Relaxed structures: Pm-3m BaSnO3(100) on Fmmm Rb2P3(111)

6 cells of BaSnO3(100) on 2 of Rb2P3(111), with [001] along [10-1]; the film is strained by +4.3% and −1.5% in the plane and −0.6% along its normal. The learned potential PET-MAD placed the film on the substrate, for up to three pairs of terminations. DFT then relaxed up to 6 Å on each side of the interface, with the rest of the substrate held and the rest of the film rigid, and the same atoms of each slab alone.

The interface (30 Ba, 90 O, 48 P, 32 Rb and 30 Sn atoms), relaxed in r2SCAN+rVV10:
230
Lattice="3.0588 7.9866 0 -10.0643 7.9866 0 0 0 56" pbc="T T F"
P -0.081 0.914 6.749
P -3.584 8.901 6.749
Rb -6.836 10.027 6.757
Rb -0.275 10.027 6.757
Rb -1.487 6.059 7.06
Rb -4.99 14.045 7.06
P -0.123 2.894 7.563
P -4.804 7.362 7.607
P 1.757 7.362 7.607
P -3.626 10.881 7.563
P -1.357 3.353 9.28
P -6.112 7.828 9.258
P 0.449 7.828 9.258
P -4.86 11.339 9.28
Rb -4.637 4.693 9.956
Rb -8.14 12.68 9.956
Rb -9.445 8.649 10.142
Rb -2.884 8.649 10.142
P -6.122 9.805 10.123
P 0.439 9.805 10.123
P -3.125 6.284 12.737
Rb -6.363 7.463 12.732
Rb 0.199 7.463 12.732
P -6.627 14.27 12.737
Rb -1.11 3.385 12.92
Rb -4.613 11.372 12.92
P -4.391 4.736 13.527
P -7.893 12.723 13.527
P -9.686 8.242 13.617
P -3.125 8.242 13.617
P -5.656 5.173 15.209
P 0.905 5.173 15.209
P -4.391 8.679 15.299
P 2.171 8.679 15.299
Rb -7.671 10.03 15.906
Rb -1.11 10.03 15.906
Rb -2.418 5.952 16.094
P -5.657 7.131 16.088
P 0.905 7.131 16.088
Rb -5.921 13.939 16.094
P -2.681 3.601 18.709
Rb -5.919 4.78 18.703
Rb 0.643 4.78 18.703
P -6.184 11.587 18.709
Rb -0.666 0.702 18.892
Rb -4.169 8.689 18.892
P -7.449 10.039 19.498
P -0.888 10.039 19.498
P -2.681 5.559 19.589
P -6.184 13.545 19.589
P -8.715 10.477 21.18
P -2.154 10.477 21.18
P -3.947 5.996 21.27
P -7.449 13.983 21.27
Rb -7.227 7.347 21.877
Rb -0.666 7.347 21.877
Rb -1.974 3.269 22.065
P -5.213 4.449 22.06
P 1.349 4.449 22.06
Rb -5.477 11.256 22.065
Rb -9.198 9.598 24.367
P -5.865 8.836 24.704
P 0.688 8.897 24.81
Rb -2.555 10.249 24.844
Rb -3.685 6.06 24.942
Rb -7.364 14.031 24.954
P -6.068 10.829 25.404
P -2.167 2.868 25.596
P -6.956 7.254 25.681
P -0.517 7.404 25.789
P -7.835 11.319 26.555
P -3.349 3.419 27.325
P -8.171 7.714 27.397
P -1.686 8.052 27.513
P -8.622 9.761 27.792
P -1.801 10.088 28.097
Rb -0.028 4.856 28.547
Rb 1.518 8.785 28.571
Rb -4.14 6.289 28.719
Rb -5.641 11.519 28.76
O 0.876 6.82 30.509
O -0.646 2.864 30.568
O -1.848 5.509 30.65
O -7.99 12.199 30.633
O -4.512 4.261 30.706
Sn -1.075 7.547 30.712
O -3.05 8.127 30.689
Sn -8.748 10.137 30.655
O -5.307 13.462 30.73
Sn -2.599 3.513 30.759
O -9.586 8.16 30.781
O -6.761 9.59 30.77
Sn -7.236 14.173 30.802
O -5.692 6.86 30.879
Sn -4.905 8.86 30.911
O -0.237 9.513 30.875
O -4.123 10.853 30.924
Sn -3.376 12.85 30.916
Ba 0.111 4.834 32.722
O -8.787 10.202 32.749
O -2.543 3.56 32.801
Ba -3.71 6.18 32.816
Ba -7.624 7.543 32.789
O -1.05 7.471 32.771
Ba 1.664 8.865 32.773
Ba -2.189 10.17 32.807
Ba -6.116 11.507 32.82
O -7.299 14.151 32.815
O -4.886 8.832 32.89
O -3.367 12.858 32.89
O -0.644 2.852 34.835
O -9.54 8.184 34.843
O -6.851 9.515 34.841
O -0.274 9.511 34.84
Sn -8.78 10.183 34.843
Sn -2.57 3.525 34.861
O -4.502 4.183 34.859
O -1.8 5.517 34.862
O -5.672 6.853 34.897
O 0.888 6.858 34.851
Sn -1.038 7.51 34.851
O -2.963 8.185 34.861
Sn -4.907 8.847 34.897
O -4.151 10.848 34.889
O -8.023 12.175 34.856
Sn -3.382 12.845 34.896
O -5.324 13.512 34.854
Sn -7.254 14.173 34.867
O -2.575 3.524 36.91
Ba 0.122 4.855 36.91
Ba -3.742 6.186 36.91
Ba -7.607 7.517 36.91
O -1.045 7.517 36.91
O -4.91 8.848 36.91
Ba 1.652 8.848 36.91
O -8.774 10.179 36.91
Ba -2.213 10.179 36.91
Ba -6.077 11.51 36.91
O -3.38 12.841 36.91
O -7.245 14.172 36.91
O -0.642 2.858 38.96
Sn -2.575 3.524 38.96
O -4.507 4.189 38.96
O -1.81 5.52 38.96
O -5.675 6.851 38.96
O 0.887 6.851 38.96
Sn -1.045 7.517 38.96
O -9.539 8.182 38.96
O -2.978 8.182 38.96
Sn -4.91 8.848 38.96
O -6.842 9.514 38.96
O -0.281 9.514 38.96
Sn -8.774 10.179 38.96
O -4.145 10.845 38.96
O -8.01 12.176 38.96
Sn -3.38 12.841 38.96
O -5.313 13.507 38.96
Sn -7.245 14.172 38.96
O -2.575 3.524 41.011
Ba 0.122 4.855 41.011
Ba -3.742 6.186 41.011
Ba -7.607 7.517 41.011
O -1.045 7.517 41.011
O -4.91 8.848 41.011
Ba 1.652 8.848 41.011
O -8.774 10.179 41.011
Ba -2.213 10.179 41.011
Ba -6.077 11.51 41.011
O -3.38 12.841 41.011
O -7.245 14.172 41.011
O -0.642 2.858 43.06
Sn -2.575 3.524 43.06
O -4.507 4.189 43.06
O -1.81 5.52 43.06
O -5.675 6.851 43.06
O 0.887 6.851 43.06
Sn -1.045 7.517 43.06
O -9.539 8.182 43.06
O -2.978 8.182 43.06
Sn -4.91 8.848 43.06
O -6.842 9.514 43.06
O -0.281 9.514 43.06
Sn -8.774 10.179 43.06
O -4.145 10.845 43.06
O -8.01 12.176 43.06
Sn -3.38 12.841 43.06
O -5.313 13.507 43.06
Sn -7.245 14.172 43.06
O -2.575 3.524 45.108
Ba 0.12 4.854 45.074
Ba -3.745 6.185 45.074
Ba -7.61 7.516 45.074
O -1.045 7.518 45.108
O -4.91 8.849 45.108
Ba 1.649 8.848 45.074
O -8.774 10.18 45.108
Ba -2.216 10.179 45.074
Ba -6.08 11.51 45.074
O -3.381 12.842 45.108
O -7.245 14.173 45.108
O -0.644 2.855 47.128
O -4.509 4.186 47.128
O -1.811 5.519 47.15
O 0.885 6.848 47.128
O -5.675 6.85 47.15
O -9.54 8.182 47.15
O -2.979 8.179 47.128
O -6.844 9.51 47.128
O -0.281 9.513 47.15
O -4.146 10.844 47.15
O -8.01 12.175 47.15
O -5.314 13.504 47.128
Sn -2.575 3.523 47.165
Sn -1.046 7.516 47.165
Sn -4.91 8.847 47.165
Sn -8.775 10.178 47.165
Sn -3.381 12.841 47.165
Sn -7.245 14.172 47.165
Ba 0.121 4.856 49.044
Ba -3.743 6.187 49.044
Ba -7.608 7.518 49.044
Ba 1.651 8.849 49.044
Ba -2.214 10.18 49.044
Ba -6.079 11.512 49.044
O -2.575 3.522 49.191
O -1.046 7.516 49.191
O -4.911 8.847 49.191
O -8.775 10.178 49.191
O -3.381 12.84 49.191
O -7.246 14.171 49.191

The strained slab of Pm-3m BaSnO3(100) alone (30 Ba, 90 O and 30 Sn atoms), relaxed in r2SCAN+rVV10:
150
Lattice="3.0588 7.9866 0 -10.0643 7.9866 0 0 0 32" pbc="T T F"
O -0.645 2.859 6.795
O -4.509 4.191 6.795
O 0.885 6.853 6.795
O -2.981 8.183 6.796
O -6.845 9.515 6.795
O -5.316 13.508 6.796
Sn -2.577 3.525 6.852
O -1.812 5.522 6.896
O -5.677 6.853 6.896
Sn -1.048 7.519 6.852
O -9.541 8.184 6.896
Sn -4.912 8.85 6.852
O -0.283 9.515 6.895
Sn -8.777 10.181 6.852
O -4.147 10.846 6.896
O -8.012 12.177 6.896
Sn -3.383 12.843 6.852
Sn -7.248 14.174 6.852
Ba 0.12 4.857 8.814
Ba -3.745 6.188 8.813
Ba -7.61 7.519 8.814
Ba 1.648 8.85 8.814
Ba -2.215 10.181 8.814
Ba -6.08 11.513 8.814
O -2.577 3.525 8.858
O -1.047 7.519 8.858
O -4.912 8.85 8.858
O -8.777 10.181 8.858
O -3.383 12.843 8.858
O -7.248 14.174 8.858
O -0.645 2.86 10.894
Sn -2.577 3.526 10.907
O -4.51 4.19 10.894
O -1.812 5.522 10.905
O -5.676 6.853 10.905
O 0.885 6.853 10.894
Sn -1.048 7.519 10.907
O -9.541 8.184 10.905
O -2.98 8.184 10.893
Sn -4.912 8.85 10.907
O -6.845 9.515 10.894
O -0.282 9.515 10.905
Sn -8.777 10.181 10.907
O -4.148 10.847 10.905
O -8.011 12.178 10.905
Sn -3.383 12.843 10.907
O -5.315 13.509 10.893
Sn -7.247 14.175 10.907
O -2.577 3.526 12.945
Ba 0.12 4.857 12.945
Ba -3.744 6.189 12.945
Ba -7.609 7.52 12.945
O -1.048 7.52 12.945
O -4.912 8.851 12.945
Ba 1.649 8.851 12.945
O -8.777 10.182 12.945
Ba -2.215 10.182 12.945
Ba -6.08 11.513 12.945
O -3.383 12.844 12.945
O -7.247 14.175 12.945
O -0.645 2.861 14.995
Sn -2.577 3.526 14.995
O -4.509 4.192 14.995
O -1.812 5.523 14.995
O -5.677 6.854 14.995
O 0.885 6.854 14.995
Sn -1.048 7.52 14.995
O -9.541 8.185 14.995
O -2.98 8.185 14.995
Sn -4.912 8.851 14.995
O -6.844 9.516 14.995
O -0.283 9.516 14.995
Sn -8.777 10.182 14.995
O -4.147 10.847 14.995
O -8.012 12.178 14.995
Sn -3.383 12.844 14.995
O -5.315 13.51 14.995
Sn -7.247 14.175 14.995
O -2.577 3.526 17.045
Ba 0.12 4.857 17.045
Ba -3.744 6.189 17.045
Ba -7.609 7.52 17.045
O -1.048 7.52 17.045
O -4.912 8.851 17.045
Ba 1.649 8.851 17.045
O -8.777 10.182 17.045
Ba -2.215 10.182 17.045
Ba -6.08 11.513 17.045
O -3.383 12.844 17.045
O -7.247 14.175 17.045
O -0.645 2.861 19.095
Sn -2.577 3.526 19.095
O -4.509 4.192 19.095
O -1.812 5.523 19.095
O -5.677 6.854 19.095
O 0.885 6.854 19.095
Sn -1.048 7.52 19.095
O -9.541 8.185 19.095
O -2.98 8.185 19.095
Sn -4.912 8.851 19.095
O -6.844 9.516 19.095
O -0.283 9.516 19.095
Sn -8.777 10.182 19.095
O -4.147 10.847 19.095
O -8.012 12.178 19.095
Sn -3.383 12.844 19.095
O -5.315 13.51 19.095
Sn -7.247 14.175 19.095
O -2.577 3.527 21.143
Ba 0.117 4.857 21.109
Ba -3.747 6.188 21.109
Ba -7.612 7.519 21.109
O -1.048 7.52 21.143
O -4.912 8.851 21.143
Ba 1.647 8.85 21.109
O -8.777 10.183 21.143
Ba -2.218 10.181 21.109
Ba -6.082 11.512 21.109
O -3.383 12.845 21.143
O -7.247 14.176 21.143
O -0.646 2.857 23.163
Sn -2.577 3.526 23.2
O -4.511 4.188 23.163
O -1.813 5.522 23.185
O -5.677 6.853 23.185
O 0.883 6.851 23.163
Sn -1.048 7.519 23.2
O -9.542 8.184 23.185
O -2.982 8.182 23.163
Sn -4.912 8.85 23.2
O -6.846 9.513 23.163
O -0.283 9.515 23.185
Sn -8.777 10.181 23.2
O -4.148 10.847 23.185
O -8.013 12.178 23.185
Sn -3.383 12.843 23.2
O -5.317 13.506 23.163
Sn -7.248 14.174 23.2
Ba 0.119 4.859 25.079
Ba -3.746 6.19 25.079
Ba -7.61 7.521 25.079
Ba 1.648 8.852 25.079
Ba -2.216 10.183 25.079
Ba -6.081 11.514 25.079
O -2.578 3.525 25.226
O -1.048 7.518 25.226
O -4.913 8.849 25.226
O -8.777 10.181 25.226
O -3.383 12.843 25.226
O -7.248 14.174 25.226

The interface (30 Ba, 90 O, 48 P, 32 Rb and 30 Sn atoms), relaxed in r2SCAN+rVV10:
230
Lattice="3.0588 7.9866 0 -10.0643 7.9866 0 0 0 56" pbc="T T F"
P -0.081 0.914 6.739
P -3.584 8.901 6.739
Rb -6.836 10.027 6.747
Rb -0.275 10.027 6.747
Rb -1.487 6.059 7.05
Rb -4.99 14.045 7.05
P -0.123 2.894 7.553
P -4.804 7.362 7.596
P 1.757 7.362 7.596
P -3.626 10.881 7.553
P -6.112 7.828 9.248
P 0.449 7.828 9.248
P -1.357 3.353 9.27
P -4.86 11.339 9.27
Rb -4.637 4.693 9.945
Rb -8.14 12.68 9.945
Rb -9.445 8.649 10.132
Rb -2.884 8.649 10.132
P -6.122 9.805 10.112
P 0.439 9.805 10.112
P -3.125 6.284 12.727
Rb -6.363 7.463 12.722
Rb 0.199 7.463 12.722
P -6.627 14.27 12.727
Rb -1.11 3.385 12.91
Rb -4.613 11.372 12.91
P -4.391 4.736 13.517
P -7.893 12.723 13.517
P -9.686 8.242 13.607
P -3.125 8.242 13.607
P -5.656 5.173 15.198
P 0.905 5.173 15.198
P -4.391 8.679 15.288
P 2.171 8.679 15.288
Rb -7.671 10.03 15.895
Rb -1.11 10.03 15.895
Rb -2.418 5.952 16.084
P -5.657 7.131 16.078
P 0.905 7.131 16.078
Rb -5.921 13.939 16.084
P -2.681 3.601 18.698
Rb -5.919 4.78 18.693
Rb 0.643 4.78 18.693
P -6.184 11.587 18.698
Rb -0.666 0.702 18.881
Rb -4.169 8.689 18.881
P -7.449 10.039 19.488
P -0.888 10.039 19.488
P -2.681 5.559 19.578
P -6.184 13.545 19.578
P -8.715 10.477 21.17
P -2.154 10.477 21.17
P -3.947 5.996 21.26
P -7.449 13.983 21.26
Rb -7.227 7.347 21.867
Rb -0.666 7.347 21.867
P -5.213 4.449 22.05
P 1.349 4.449 22.05
Rb -1.974 3.269 22.055
Rb -5.477 11.256 22.055
Rb -2.429 10.087 24.593
P -5.777 8.776 24.706
P 0.881 9.031 24.685
Rb -8.96 10.075 24.744
Rb -3.726 6.064 24.791
Rb -7.23 13.984 24.938
P -2.232 3.035 25.532
P -0.33 7.438 25.478
P -5.745 10.772 25.501
P -7.116 7.294 25.553
P -3.621 3.485 27.127
P -1.664 7.902 27.099
P -6.921 11.26 27.235
P -8.233 7.758 27.367
P -1.792 9.882 27.879
Rb -3.849 12.411 27.894
Rb -0.415 4.968 28.025
Rb -4.966 8.256 27.997
Rb 1.47 8.999 28.105
P -8.223 9.794 28.101
O -1.011 5.714 30.747
O -4.972 7.158 30.704
O -3.536 11.245 30.741
O 0.618 9.73 30.796
Ba -3.78 4.425 30.873
O -8.99 8.391 30.904
Ba -2.202 8.455 30.896
Ba -6.181 9.913 30.941
O -7.296 12.5 30.874
Ba 0.133 3.039 31.033
Ba -4.665 13.891 30.988
Ba 1.659 7.069 31.072
O -1.49 10.462 32.704
O -1.873 3.798 32.835
O -5.71 5.152 32.804
Sn -1.098 5.775 32.797
O -3.022 6.454 32.756
Sn -4.947 7.147 32.758
O -6.884 7.804 32.825
O -0.337 7.783 32.814
O -4.171 9.136 32.78
Sn 0.448 9.785 32.822
Sn -3.432 11.146 32.775
O 0.832 5.126 32.928
Sn -8.83 8.452 32.898
O -8.056 10.449 32.864
O -5.364 11.787 32.919
Sn -7.291 12.454 32.887
O -0.693 1.142 33.026
O -6.529 14.439 32.957
Ba 0.067 3.148 34.943
Ba -3.798 4.478 34.896
O -1.129 5.808 34.873
O -4.935 7.139 34.854
Ba 1.577 7.126 34.947
O -8.758 8.464 34.914
Ba -2.269 8.462 34.897
Ba -6.104 9.781 34.917
O 0.353 9.8 34.879
O -3.378 11.117 34.858
O -7.312 12.427 34.912
Ba -4.566 13.779 34.927
O -0.69 1.14 36.93
O -1.858 3.802 36.93
O -5.722 5.133 36.93
O 0.839 5.133 36.93
Sn -1.093 5.799 36.93
O -3.025 6.464 36.93
Sn -4.958 7.13 36.93
O -6.89 7.795 36.93
O -0.328 7.795 36.93
Sn -8.822 8.461 36.93
O -4.193 9.126 36.93
Sn 0.436 9.792 36.93
O -8.058 10.457 36.93
O -1.496 10.457 36.93
Sn -3.428 11.123 36.93
O -5.361 11.789 36.93
Sn -7.293 12.454 36.93
O -6.528 14.451 36.93
Ba 0.074 3.136 38.98
Ba -3.79 4.468 38.98
O -1.093 5.799 38.98
O -4.958 7.13 38.98
Ba 1.604 7.13 38.98
O -8.822 8.461 38.98
Ba -2.261 8.461 38.98
Ba -6.125 9.792 38.98
O 0.436 9.792 38.98
O -3.428 11.123 38.98
O -7.293 12.454 38.98
Ba -4.596 13.785 38.98
O -0.69 1.14 41.03
O -1.858 3.802 41.03
O -5.722 5.133 41.03
O 0.839 5.133 41.03
Sn -1.093 5.799 41.03
O -3.025 6.464 41.03
Sn -4.958 7.13 41.03
O -6.89 7.795 41.03
O -0.328 7.795 41.03
Sn -8.822 8.461 41.03
O -4.193 9.126 41.03
Sn 0.436 9.792 41.03
O -8.058 10.457 41.03
O -1.496 10.457 41.03
Sn -3.428 11.123 41.03
O -5.361 11.789 41.03
Sn -7.293 12.454 41.03
O -6.528 14.451 41.03
Ba 0.074 3.136 43.08
Ba -3.79 4.468 43.08
O -1.093 5.799 43.08
O -4.958 7.13 43.08
Ba 1.604 7.13 43.08
O -8.822 8.461 43.08
Ba -2.261 8.461 43.08
Ba -6.125 9.792 43.08
O 0.436 9.792 43.08
O -3.428 11.123 43.08
O -7.293 12.454 43.08
Ba -4.596 13.785 43.08
O -0.69 1.138 45.13
O -1.856 3.801 45.117
O -5.721 5.132 45.117
O 0.839 5.131 45.13
Sn -1.093 5.797 45.12
O -3.025 6.462 45.13
Sn -4.958 7.128 45.12
O -6.89 7.793 45.13
O -0.327 7.794 45.117
Sn -8.822 8.459 45.12
O -4.191 9.125 45.117
Sn 0.436 9.79 45.12
O -8.056 10.456 45.117
O -1.496 10.455 45.13
Sn -3.428 11.121 45.12
O -5.361 11.787 45.13
Sn -7.293 12.452 45.12
O -6.526 14.45 45.117
Ba 0.072 3.134 47.22
Ba -3.793 4.466 47.22
O -1.094 5.798 47.166
O -4.958 7.129 47.166
Ba 1.601 7.128 47.22
O -8.823 8.46 47.166
Ba -2.264 8.459 47.22
Ba -6.128 9.79 47.22
O 0.436 9.791 47.166
O -3.429 11.122 47.166
O -7.293 12.454 47.166
Ba -4.599 13.783 47.22
O -1.856 3.8 49.128
O -5.721 5.131 49.128
O -0.327 7.793 49.128
O -4.191 9.124 49.128
O -8.056 10.455 49.128
O -6.526 14.448 49.128
O -0.691 1.136 49.248
O 0.838 5.129 49.248
Sn -1.094 5.797 49.178
O -3.026 6.46 49.248
Sn -4.959 7.128 49.178
O -6.891 7.791 49.248
Sn -8.823 8.459 49.178
Sn 0.435 9.79 49.178
O -1.497 10.453 49.248
Sn -3.429 11.122 49.178
O -5.361 11.784 49.248
Sn -7.294 12.453 49.178

The strained slab of Pm-3m BaSnO3(100) alone (30 Ba, 90 O and 30 Sn atoms), relaxed in r2SCAN+rVV10:
150
Lattice="3.0588 7.9866 0 -10.0643 7.9866 0 0 0 32" pbc="T T F"
O -1.092 5.808 6.778
O -4.956 7.139 6.778
O -8.821 8.47 6.778
O 0.438 9.801 6.778
O -3.427 11.132 6.778
O -7.291 12.463 6.778
Ba 0.074 3.146 6.93
Ba -3.791 4.477 6.93
Ba 1.603 7.139 6.93
Ba -2.261 8.47 6.93
Ba -6.126 9.801 6.93
Ba -4.596 13.794 6.93
O -0.69 1.149 8.843
O -1.857 3.811 8.82
O -5.721 5.142 8.82
O 0.84 5.142 8.843
Sn -1.092 5.808 8.799
O -3.025 6.473 8.843
Sn -4.957 7.139 8.799
O -6.889 7.804 8.843
O -0.328 7.804 8.82
Sn -8.822 8.47 8.799
O -4.192 9.136 8.82
Sn 0.437 9.801 8.799
O -8.057 10.467 8.82
O -1.495 10.466 8.843
Sn -3.428 11.132 8.799
O -5.36 11.797 8.843
Sn -7.292 12.463 8.799
O -6.527 14.46 8.82
Ba 0.075 3.146 10.887
Ba -3.789 4.477 10.887
O -1.092 5.808 10.862
O -4.957 7.139 10.862
Ba 1.605 7.139 10.887
O -8.821 8.47 10.862
Ba -2.26 8.471 10.887
Ba -6.124 9.802 10.887
O 0.437 9.801 10.862
O -3.427 11.133 10.862
O -7.292 12.464 10.862
Ba -4.595 13.795 10.887
O -0.689 1.149 12.905
O -1.856 3.812 12.905
O -5.721 5.143 12.905
O 0.841 5.143 12.905
Sn -1.092 5.808 12.905
O -3.024 6.474 12.905
Sn -4.956 7.139 12.905
O -6.889 7.805 12.905
O -0.327 7.805 12.905
Sn -8.821 8.471 12.905
O -4.192 9.136 12.905
Sn 0.438 9.802 12.905
O -8.056 10.467 12.905
O -1.495 10.467 12.905
Sn -3.427 11.133 12.905
O -5.359 11.798 12.905
Sn -7.292 12.464 12.905
O -6.527 14.46 12.905
Ba 0.076 3.146 14.956
Ba -3.789 4.477 14.956
O -1.092 5.808 14.956
O -4.956 7.139 14.956
Ba 1.605 7.139 14.956
O -8.821 8.471 14.956
Ba -2.259 8.471 14.956
Ba -6.124 9.802 14.956
O 0.438 9.802 14.956
O -3.427 11.133 14.956
O -7.292 12.464 14.956
Ba -4.595 13.795 14.956
O -0.689 1.149 17.006
O -1.856 3.812 17.006
O -5.721 5.143 17.006
O 0.841 5.143 17.006
Sn -1.092 5.808 17.006
O -3.024 6.474 17.006
Sn -4.956 7.139 17.006
O -6.889 7.805 17.006
O -0.327 7.805 17.006
Sn -8.821 8.471 17.006
O -4.192 9.136 17.006
Sn 0.438 9.802 17.006
O -8.056 10.467 17.006
O -1.495 10.467 17.006
Sn -3.427 11.133 17.006
O -5.359 11.798 17.006
Sn -7.292 12.464 17.006
O -6.527 14.46 17.006
Ba 0.076 3.146 19.055
Ba -3.789 4.477 19.055
O -1.092 5.808 19.055
O -4.956 7.139 19.055
Ba 1.605 7.139 19.055
O -8.821 8.471 19.055
Ba -2.259 8.471 19.055
Ba -6.124 9.802 19.055
O 0.438 9.802 19.055
O -3.427 11.133 19.055
O -7.292 12.464 19.055
Ba -4.595 13.795 19.055
O -0.689 1.147 21.106
O -1.855 3.81 21.093
O -5.719 5.141 21.093
O 0.84 5.141 21.106
Sn -1.092 5.806 21.096
O -3.024 6.472 21.106
Sn -4.956 7.138 21.096
O -6.889 7.803 21.106
O -0.325 7.804 21.093
Sn -8.821 8.469 21.096
O -4.19 9.135 21.093
Sn 0.438 9.8 21.096
O -8.054 10.466 21.093
O -1.495 10.465 21.106
Sn -3.427 11.131 21.096
O -5.359 11.796 21.106
Sn -7.291 12.462 21.096
O -6.525 14.459 21.093
O -1.092 5.808 23.142
O -4.957 7.139 23.142
O -8.821 8.47 23.142
O 0.437 9.801 23.142
O -3.427 11.132 23.142
O -7.292 12.463 23.142
Ba 0.073 3.144 23.195
Ba -3.792 4.475 23.195
Ba 1.602 7.137 23.195
Ba -2.262 8.469 23.195
Ba -6.127 9.8 23.195
Ba -4.597 13.793 23.195
O -1.855 3.809 25.104
O -5.719 5.14 25.104
O -0.325 7.803 25.104
O -4.19 9.134 25.104
O -8.054 10.465 25.104
O -6.525 14.458 25.104
O -0.69 1.145 25.224
O 0.84 5.139 25.224
Sn -1.093 5.807 25.153
O -3.025 6.47 25.224
Sn -4.957 7.138 25.153
O -6.889 7.801 25.224
Sn -8.822 8.469 25.153
Sn 0.437 9.8 25.153
O -1.495 10.463 25.224
Sn -3.428 11.131 25.153
O -5.36 11.794 25.224
Sn -7.293 12.462 25.153
